Relaxed structures from a DFT study of Cu on Rh's site at the top of the slip by 1/6[11-2] on (111) in Rh (Fm-3m)

They can include metastable forms and reference structures, such as a clean host or a free molecule. Learned potentials proposed many of the starting structures, and made any amorphous part.

A guest at one site (CuRh119), relaxed in r2SCAN with the slip held:
120
Lattice="8.0634 -4.6554 0 0 9.3109 0 -0.5913 1.2104 22.0072" pbc="T T T"
Rh 5.376 -1.552 1.069
Rh 1.344 0.776 1.067
Rh 4.032 0.776 1.068
Rh 6.719 0.776 1.069
Rh -0.001 3.104 1.068
Rh 2.688 3.103 1.069
Rh 5.376 3.104 1.068
Rh 1.344 5.431 1.068
Rh 4.031 5.431 1.068
Rh 6.72 5.431 1.068
Rh 0 7.759 1.067
Rh 2.688 7.759 1.068
Rh 4.031 -0.777 3.262
Rh 6.716 -0.774 3.272
Rh 0 1.554 3.26
Rh 2.688 1.552 3.266
Rh 5.376 1.553 3.262
Rh 1.343 3.879 3.262
Rh 4.033 3.879 3.262
Rh 6.723 3.881 3.271
Rh -0.001 6.207 3.263
Rh 2.688 6.204 3.271
Rh 5.376 6.206 3.262
Rh 1.345 8.534 3.261
Rh 6.721 -2.33 5.462
Rh 2.689 0.001 5.46
Rh 5.376 0.002 5.461
Rh 1.344 2.328 5.46
Rh 4.032 2.327 5.461
Rh 6.718 2.325 5.463
Rh 0.003 4.656 5.461
Rh 2.689 4.655 5.461
Rh 5.373 4.655 5.463
Rh 1.343 6.986 5.462
Rh 4.033 6.985 5.461
Rh -0.003 9.309 5.454
Rh 1.346 0.777 7.637
Rh 5.379 -1.55 7.652
Rh 4.024 0.777 7.658
Rh 6.718 0.775 7.656
Rh 0.006 3.102 7.656
Rh 2.684 3.097 7.657
Rh 5.368 3.099 7.66
Rh 1.347 5.434 7.652
Rh 4.031 5.43 7.655
Rh 6.724 5.428 7.655
Rh -0.001 7.764 7.655
Rh 2.689 7.765 7.656
Rh 4.027 -0.788 9.825
Rh 6.715 -0.778 9.834
Rh 5.36 1.548 9.843
Rh 0.022 1.556 9.83
Cu 2.702 1.56 9.842
Rh 1.332 3.881 9.825
Rh 4.021 3.868 9.842
Rh 6.72 3.88 9.84
Rh -0.002 6.213 9.836
Rh 2.684 6.204 9.832
Rh 5.38 6.203 9.835
Rh 1.359 8.551 9.832
Rh 4.784 -1.892 12.11
Rh 7.471 -1.892 12.108
Rh 0.759 0.439 12.099
Rh 3.44 0.437 12.1
Rh 6.127 0.434 12.111
Rh 2.099 2.761 12.099
Rh 4.78 2.76 12.111
Rh 7.47 2.763 12.115
Rh 0.754 5.088 12.11
Rh 3.439 5.09 12.11
Rh 6.128 5.087 12.116
Rh 2.097 7.417 12.108
Rh 7.473 -3.445 14.292
Rh 3.44 -1.115 14.29
Rh 6.128 -1.118 14.293
Rh 2.096 1.211 14.282
Rh 4.784 1.21 14.296
Rh 7.471 1.21 14.294
Rh 0.755 3.536 14.292
Rh 3.44 3.537 14.296
Rh 6.128 3.538 14.295
Rh 2.096 5.866 14.293
Rh 4.783 5.865 14.294
Rh 0.753 8.195 14.292
Rh 6.128 -2.67 16.487
Rh 2.096 -0.34 16.485
Rh 4.785 -0.341 16.486
Rh 7.476 -0.344 16.48
Rh 0.753 1.985 16.486
Rh 3.439 1.986 16.486
Rh 6.128 1.985 16.487
Rh 2.097 4.314 16.487
Rh 4.784 4.315 16.486
Rh 7.472 4.314 16.486
Rh 0.752 6.642 16.486
Rh 3.44 6.646 16.48
Rh 4.784 -1.893 18.682
Rh 7.472 -1.893 18.681
Rh 0.753 0.434 18.683
Rh 3.441 0.434 18.682
Rh 6.129 0.434 18.684
Rh 2.097 2.762 18.684
Rh 4.784 2.762 18.681
Rh 7.471 2.762 18.682
Rh 0.752 5.09 18.681
Rh 3.44 5.091 18.683
Rh 6.127 5.089 18.684
Rh 2.097 7.419 18.683
Rh 7.472 -3.445 20.879
Rh 3.441 -1.118 20.879
Rh 6.129 -1.117 20.879
Rh 2.097 1.211 20.878
Rh 4.784 1.21 20.881
Rh 7.472 1.211 20.879
Rh 0.753 3.538 20.877
Rh 3.44 3.538 20.878
Rh 6.128 3.538 20.879
Rh 2.096 5.866 20.879
Rh 4.784 5.866 20.88
Rh 0.753 8.193 20.88

A guest at one site (CuRh119), relaxed in r2SCAN with the slip held:
120
Lattice="8.0634 -4.6554 0 0 9.3109 0 -0.5913 1.2104 22.0072" pbc="T T T"
Rh 5.371 -1.55 1.076
Rh 1.344 0.776 1.069
Rh 4.033 0.777 1.066
Rh 6.72 0.776 1.068
Rh -0.001 3.104 1.066
Rh 2.689 3.104 1.067
Rh 5.38 3.106 1.077
Rh 1.344 5.428 1.076
Rh 4.032 5.431 1.068
Rh 6.719 5.432 1.066
Rh 0 7.758 1.066
Rh 2.687 7.757 1.066
Rh 4.031 -0.774 3.266
Rh 6.723 -0.776 3.265
Rh 5.373 1.55 3.266
Rh 0.001 1.551 3.263
Rh 2.686 1.55 3.263
Rh 1.345 3.878 3.266
Rh 4.028 3.879 3.266
Rh 6.72 3.88 3.265
Rh -0.001 6.21 3.265
Rh 2.689 6.21 3.265
Rh 5.378 6.205 3.265
Rh 1.344 8.537 3.261
Rh 6.725 -2.33 5.464
Rh 2.684 0.002 5.461
Rh 5.375 -0.004 5.462
Rh 1.344 2.326 5.459
Rh 4.026 2.324 5.466
Rh 6.718 2.329 5.462
Rh 0.003 4.658 5.46
Rh 2.685 4.657 5.462
Rh 5.376 4.653 5.462
Rh 1.345 6.989 5.464
Rh 4.035 6.985 5.461
Rh 0 9.31 5.455
Cu 1.335 0.771 7.635
Rh 6.72 0.776 7.65
Rh 0.009 3.096 7.649
Rh 4.031 5.431 7.649
Rh 6.729 5.432 7.65
Rh 5.376 -1.552 7.652
Rh 4.021 0.778 7.653
Rh 2.683 3.092 7.652
Rh 5.377 3.104 7.652
Rh 1.344 5.432 7.651
Rh 0.007 7.767 7.651
Rh 2.685 7.771 7.65
Rh 4.028 -0.773 9.829
Rh 6.715 -0.78 9.829
Rh 0.013 1.549 9.822
Rh 2.673 1.544 9.827
Rh 5.375 1.557 9.833
Rh 1.344 3.875 9.828
Rh 4.036 3.876 9.834
Rh 6.725 3.883 9.826
Rh 0.002 6.205 9.834
Rh 2.682 6.206 9.829
Rh 5.376 6.21 9.832
Rh 1.349 8.548 9.824
Rh 4.784 -1.892 12.111
Rh 7.472 -1.899 12.105
Rh 0.757 0.439 12.104
Rh 3.443 0.434 12.114
Rh 6.127 0.436 12.111
Rh 2.097 2.764 12.114
Rh 4.781 2.761 12.114
Rh 7.473 2.762 12.108
Rh 0.753 5.089 12.111
Rh 3.441 5.088 12.112
Rh 6.129 5.09 12.108
Rh 2.092 7.419 12.103
Rh 7.472 -3.446 14.295
Rh 3.439 -1.117 14.293
Rh 6.129 -1.118 14.291
Rh 2.097 1.211 14.296
Rh 4.785 1.21 14.297
Rh 7.472 1.21 14.294
Rh 0.752 3.537 14.293
Rh 3.441 3.539 14.297
Rh 6.129 3.539 14.295
Rh 2.097 5.868 14.292
Rh 4.784 5.866 14.294
Rh 0.751 8.193 14.293
Rh 6.128 -2.669 16.485
Rh 2.097 -0.341 16.486
Rh 4.784 -0.342 16.489
Rh 7.473 -0.341 16.485
Rh 0.753 1.986 16.488
Rh 3.441 1.987 16.487
Rh 6.129 1.986 16.488
Rh 2.096 4.314 16.488
Rh 4.784 4.314 16.489
Rh 7.472 4.314 16.487
Rh 0.753 6.642 16.487
Rh 3.44 6.643 16.485
Rh 4.785 -1.893 18.684
Rh 7.473 -1.893 18.682
Rh 0.752 0.435 18.682
Rh 3.441 0.434 18.686
Rh 6.128 0.434 18.686
Rh 2.096 2.762 18.683
Rh 4.784 2.762 18.685
Rh 7.472 2.762 18.685
Rh 0.753 5.091 18.684
Rh 3.441 5.09 18.685
Rh 6.128 5.09 18.684
Rh 2.097 7.417 18.684
Rh 7.473 -3.445 20.88
Rh 3.441 -1.117 20.881
Rh 6.127 -1.117 20.88
Rh 2.096 1.211 20.88
Rh 4.784 1.21 20.882
Rh 7.473 1.21 20.881
Rh 0.753 3.538 20.88
Rh 3.441 3.538 20.88
Rh 6.128 3.539 20.881
Rh 2.096 5.865 20.881
Rh 4.785 5.865 20.881
Rh 0.753 8.193 20.88

A guest at one site (CuRh119), relaxed in r2SCAN with the slip held:
120
Lattice="8.0634 -4.6554 0 0 9.3109 0 -0.5913 1.2104 22.0072" pbc="T T T"
Rh 5.377 -1.554 1.07
Rh 1.344 0.777 1.067
Rh 4.03 0.777 1.07
Rh 6.723 0.775 1.07
Rh 0.001 3.103 1.067
Rh 2.687 3.102 1.068
Rh 5.374 3.101 1.07
Rh 1.344 5.43 1.07
Rh 4.028 5.431 1.07
Rh 6.721 5.432 1.07
Rh -0.001 7.762 1.07
Rh 2.689 7.762 1.07
Rh 4.035 -0.774 3.266
Rh 6.726 -0.78 3.268
Rh 5.375 1.548 3.266
Rh 0.003 1.553 3.264
Rh 2.684 1.554 3.264
Rh 1.344 3.878 3.263
Rh 4.026 3.876 3.268
Rh 6.717 3.882 3.265
Rh 0.002 6.209 3.265
Rh 2.685 6.208 3.265
Rh 5.376 6.203 3.264
Rh 1.344 8.542 3.268
Rh 6.729 -2.328 5.457
Rh 2.684 0.007 5.457
Rh 5.376 0 5.458
Cu 1.342 2.326 5.455
Rh 4.021 2.328 5.458
Rh 6.719 2.329 5.458
Rh 0.004 4.648 5.456
Rh 2.682 4.647 5.457
Rh 5.375 4.655 5.457
Rh 1.345 6.983 5.458
Rh 4.033 6.983 5.458
Rh 0.005 9.32 5.457
Rh 5.377 -1.548 7.646
Rh 1.343 0.781 7.646
Rh 4.025 0.779 7.642
Rh 6.717 0.774 7.646
Rh 0.005 3.1 7.645
Rh 2.685 3.102 7.645
Rh 5.375 3.107 7.646
Rh 1.343 5.425 7.642
Rh 4.034 5.428 7.646
Rh 6.725 5.435 7.642
Rh 0.003 7.758 7.646
Rh 2.685 7.758 7.647
Rh 4.031 -0.775 9.829
Rh 6.727 -0.775 9.83
Rh -0.003 1.551 9.833
Rh 2.686 1.551 9.833
Rh 5.374 1.555 9.83
Rh 1.342 3.877 9.833
Rh 4.024 3.876 9.829
Rh 6.72 3.88 9.83
Rh 0 6.207 9.829
Rh 2.69 6.205 9.83
Rh 5.376 6.207 9.83
Rh 1.349 8.541 9.829
Rh 4.785 -1.894 12.111
Rh 7.472 -1.894 12.115
Rh 0.752 0.434 12.114
Rh 3.441 0.434 12.113
Rh 6.129 0.431 12.104
Rh 2.096 2.763 12.113
Rh 4.786 2.763 12.111
Rh 7.471 2.763 12.111
Rh 0.753 5.09 12.113
Rh 3.441 5.091 12.111
Rh 6.128 5.09 12.111
Rh 2.094 7.42 12.104
Rh 7.471 -3.445 14.296
Rh 3.44 -1.117 14.294
Rh 6.128 -1.117 14.295
Rh 2.097 1.21 14.296
Rh 4.785 1.211 14.297
Rh 7.472 1.21 14.292
Rh 0.753 3.538 14.297
Rh 3.441 3.539 14.295
Rh 6.128 3.538 14.296
Rh 2.097 5.866 14.296
Rh 4.784 5.866 14.296
Rh 0.753 8.193 14.297
Rh 6.128 -2.669 16.489
Rh 2.097 -0.342 16.489
Rh 4.784 -0.341 16.489
Rh 7.473 -0.341 16.486
Rh 0.753 1.986 16.487
Rh 3.44 1.987 16.49
Rh 6.129 1.986 16.489
Rh 2.096 4.314 16.487
Rh 4.784 4.314 16.489
Rh 7.472 4.314 16.489
Rh 0.753 6.642 16.489
Rh 3.44 6.642 16.489
Rh 4.785 -1.894 18.686
Rh 7.472 -1.893 18.685
Rh 0.753 0.434 18.685
Rh 3.44 0.435 18.687
Rh 6.128 0.435 18.685
Rh 2.097 2.762 18.684
Rh 4.784 2.762 18.686
Rh 7.472 2.762 18.686
Rh 0.753 5.09 18.685
Rh 3.441 5.09 18.685
Rh 6.128 5.09 18.686
Rh 2.096 7.418 18.686
Rh 7.472 -3.446 20.878
Rh 3.44 -1.118 20.88
Rh 6.128 -1.116 20.879
Rh 2.096 1.209 20.879
Rh 4.78 1.213 20.888
Rh 7.471 1.21 20.878
Rh 0.753 3.538 20.881
Rh 3.441 3.54 20.879
Rh 6.128 3.538 20.881
Rh 2.097 5.866 20.879
Rh 4.788 5.868 20.888
Rh 0.753 8.189 20.888

A guest at one site (CuRh119), relaxed in r2SCAN with the slip held:
120
Lattice="8.0634 -4.6554 0 0 9.3109 0 -0.5913 1.2104 22.0072" pbc="T T T"
Rh 5.379 -1.549 1.07
Rh 1.348 0.777 1.07
Rh 4.027 0.778 1.07
Rh 6.719 0.772 1.07
Rh 0.007 3.1 1.073
Rh 2.688 3.101 1.069
Rh 5.369 3.1 1.073
Rh 1.347 5.433 1.069
Rh 4.028 5.432 1.069
Rh 6.719 5.428 1.069
Rh -0.003 7.761 1.069
Rh 2.688 7.766 1.073
Rh 4.027 -0.768 3.262
Rh 6.719 -0.776 3.262
Rh 0.008 1.552 3.261
Cu 2.689 1.553 3.262
Rh 5.368 1.552 3.262
Rh 1.348 3.871 3.261
Rh 4.027 3.872 3.262
Rh 6.72 3.879 3.262
Rh 0 6.207 3.262
Rh 2.687 6.207 3.261
Rh 5.375 6.207 3.261
Rh 1.348 8.543 3.261
Rh 6.721 -2.324 5.454
Rh 2.688 0.002 5.455
Rh 5.369 0.004 5.451
Rh 1.347 2.326 5.454
Rh 4.028 2.325 5.455
Rh 6.72 2.331 5.455
Rh 2.688 4.649 5.451
Rh -0.003 4.653 5.454
Rh 5.378 4.653 5.455
Rh 1.347 6.983 5.454
Rh 4.029 6.981 5.454
Rh 0.006 9.315 5.451
Rh 5.372 -1.552 7.645
Rh 1.346 0.777 7.648
Rh 4.03 0.776 7.647
Rh 6.717 0.778 7.646
Rh 0.001 3.103 7.646
Rh 2.687 3.102 7.647
Rh 5.376 3.104 7.647
Rh 1.342 5.428 7.645
Rh 4.033 5.428 7.646
Rh 6.722 5.434 7.647
Rh 0.004 7.76 7.646
Rh 2.688 7.76 7.647
Rh 4.034 -0.775 9.833
Rh 6.723 -0.779 9.824
Rh 0 1.551 9.833
Rh 2.688 1.552 9.83
Rh 5.375 1.551 9.833
Rh 1.345 3.881 9.833
Rh 4.031 3.879 9.833
Rh 6.717 3.879 9.824
Rh 0 6.207 9.832
Rh 2.687 6.211 9.824
Rh 5.375 6.207 9.833
Rh 1.343 8.535 9.833
Rh 4.784 -1.893 12.112
Rh 7.472 -1.893 12.111
Rh 0.752 0.435 12.113
Rh 3.44 0.435 12.112
Rh 6.129 0.434 12.113
Rh 2.097 2.762 12.112
Rh 4.785 2.763 12.111
Rh 7.471 2.762 12.111
Rh 0.752 5.09 12.112
Rh 3.441 5.091 12.112
Rh 6.128 5.089 12.112
Rh 2.096 7.418 12.112
Rh 7.471 -3.445 14.297
Rh 3.44 -1.118 14.297
Rh 6.129 -1.117 14.297
Rh 2.096 1.211 14.295
Rh 4.784 1.21 14.298
Rh 7.472 1.211 14.299
Rh 0.753 3.538 14.295
Rh 3.44 3.538 14.295
Rh 6.128 3.538 14.298
Rh 2.097 5.865 14.297
Rh 4.785 5.866 14.299
Rh 0.753 8.193 14.297
Rh 6.129 -2.669 16.49
Rh 2.096 -0.342 16.489
Rh 4.784 -0.341 16.491
Rh 7.471 -0.341 16.489
Rh 0.753 1.986 16.489
Rh 3.44 1.987 16.488
Rh 6.128 1.986 16.491
Rh 2.097 4.314 16.489
Rh 4.785 4.314 16.489
Rh 7.472 4.314 16.49
Rh 0.753 6.642 16.49
Rh 3.44 6.642 16.49
Rh 4.784 -1.893 18.685
Rh 7.472 -1.892 18.684
Rh 0.753 0.433 18.684
Rh 3.44 0.433 18.683
Rh 6.125 0.437 18.693
Rh 2.097 2.762 18.686
Rh 4.785 2.764 18.684
Rh 7.472 2.762 18.685
Rh 0.752 5.09 18.683
Rh 3.441 5.09 18.684
Rh 6.132 5.092 18.693
Rh 2.097 7.414 18.693
Rh 7.473 -3.444 20.882
Rh 3.442 -1.114 20.882
Rh 6.13 -1.12 20.882
Rh 2.097 1.212 20.88
Rh 4.783 1.212 20.882
Rh 7.476 1.21 20.883
Rh 0.754 3.538 20.881
Rh 3.439 3.537 20.88
Rh 6.126 3.536 20.882
Rh 2.097 5.864 20.882
Rh 4.781 5.865 20.882
Rh 0.751 8.197 20.882

A guest at one site (CuRh119), relaxed in r2SCAN with the slip held:
120
Lattice="8.0634 -4.6554 0 0 9.3109 0 -0.5913 1.2104 22.0072" pbc="T T T"
Rh 5.376 -1.552 1.067
Cu 1.344 0.775 1.067
Rh 4.023 0.776 1.067
Rh 6.72 0.776 1.067
Rh 0.004 3.096 1.067
Rh 2.683 3.095 1.067
Rh 5.376 3.104 1.067
Rh 1.344 5.432 1.066
Rh 4.032 5.431 1.067
Rh 6.728 5.431 1.067
Rh 0.004 7.768 1.067
Rh 2.683 7.767 1.068
Rh 4.025 -0.772 3.255
Rh 6.716 -0.778 3.258
Rh 0.004 1.55 3.259
Rh 2.685 1.551 3.259
Rh 5.376 1.555 3.259
Rh 1.343 3.873 3.255
Rh 4.034 3.877 3.259
Rh 6.726 3.883 3.256
Rh 0.003 6.206 3.259
Rh 2.685 6.205 3.259
Rh 5.376 6.211 3.258
Rh 1.344 8.539 3.259
Rh 6.721 -2.329 5.454
Rh 2.687 0 5.456
Rh 5.374 0.002 5.455
Rh 1.344 2.326 5.457
Rh 4.03 2.327 5.455
Rh 6.723 2.328 5.455
Rh -0.001 4.653 5.454
Rh 2.689 4.652 5.455
Rh 5.378 4.658 5.454
Rh 1.344 6.985 5.454
Rh 4.029 6.984 5.454
Rh 0.001 9.312 5.457
Rh 5.379 -1.554 7.64
Rh 1.344 0.776 7.646
Rh 6.72 0.776 7.649
Rh 0.001 3.105 7.649
Rh 5.371 3.101 7.64
Rh 1.344 5.435 7.641
Rh 4.032 5.431 7.648
Rh 6.718 5.43 7.65
Rh -0.002 7.759 7.649
Rh 2.689 7.759 7.65
Rh 4.033 0.775 7.65
Rh 2.688 3.105 7.65
Rh 4.032 -0.777 9.833
Rh 6.72 -0.776 9.83
Rh 0.001 1.552 9.832
Rh 2.687 1.551 9.831
Rh 5.375 1.552 9.832
Rh 1.343 3.88 9.832
Rh 4.032 3.879 9.832
Rh 6.72 3.88 9.832
Rh 0.001 6.207 9.832
Rh 2.688 6.207 9.831
Rh 5.376 6.208 9.831
Rh 1.344 8.535 9.831
Rh 4.784 -1.893 12.113
Rh 7.472 -1.894 12.111
Rh 0.752 0.435 12.112
Rh 3.44 0.435 12.115
Rh 6.129 0.435 12.113
Rh 2.097 2.762 12.112
Rh 4.784 2.762 12.113
Rh 7.472 2.762 12.114
Rh 0.752 5.09 12.113
Rh 3.441 5.09 12.113
Rh 6.128 5.09 12.113
Rh 2.097 7.418 12.113
Rh 7.472 -3.445 14.297
Rh 3.44 -1.117 14.299
Rh 6.127 -1.117 14.298
Rh 2.096 1.211 14.297
Rh 4.784 1.21 14.299
Rh 7.472 1.21 14.299
Rh 0.753 3.538 14.297
Rh 3.442 3.539 14.298
Rh 6.128 3.538 14.298
Rh 2.096 5.866 14.298
Rh 4.785 5.866 14.299
Rh 0.753 8.193 14.297
Rh 6.128 -2.668 16.487
Rh 2.096 -0.343 16.488
Rh 4.781 -0.339 16.497
Rh 7.471 -0.342 16.487
Rh 0.753 1.986 16.491
Rh 3.441 1.988 16.488
Rh 6.128 1.986 16.49
Rh 2.098 4.314 16.488
Rh 4.788 4.316 16.497
Rh 7.473 4.313 16.488
Rh 0.753 6.638 16.497
Rh 3.44 6.642 16.49
Rh 4.786 -1.896 18.687
Rh 7.473 -1.894 18.685
Rh 0.753 0.436 18.685
Rh 3.439 0.436 18.687
Rh 6.132 0.434 18.688
Rh 2.095 2.761 18.685
Rh 4.782 2.76 18.687
Rh 7.471 2.765 18.687
Rh 0.753 5.088 18.687
Rh 3.437 5.089 18.687
Rh 6.129 5.091 18.687
Rh 2.098 7.421 18.688
Rh 7.475 -3.444 20.882
Rh 3.443 -1.115 20.883
Rh 6.135 -1.121 20.886
Rh 2.093 1.214 20.883
Rh 4.784 1.207 20.883
Rh 7.475 1.212 20.882
Rh 0.753 3.534 20.882
Rh 3.434 3.534 20.886
Rh 6.126 3.54 20.882
Rh 2.093 5.867 20.882
Rh 4.784 5.862 20.882
Rh 0.753 8.2 20.886
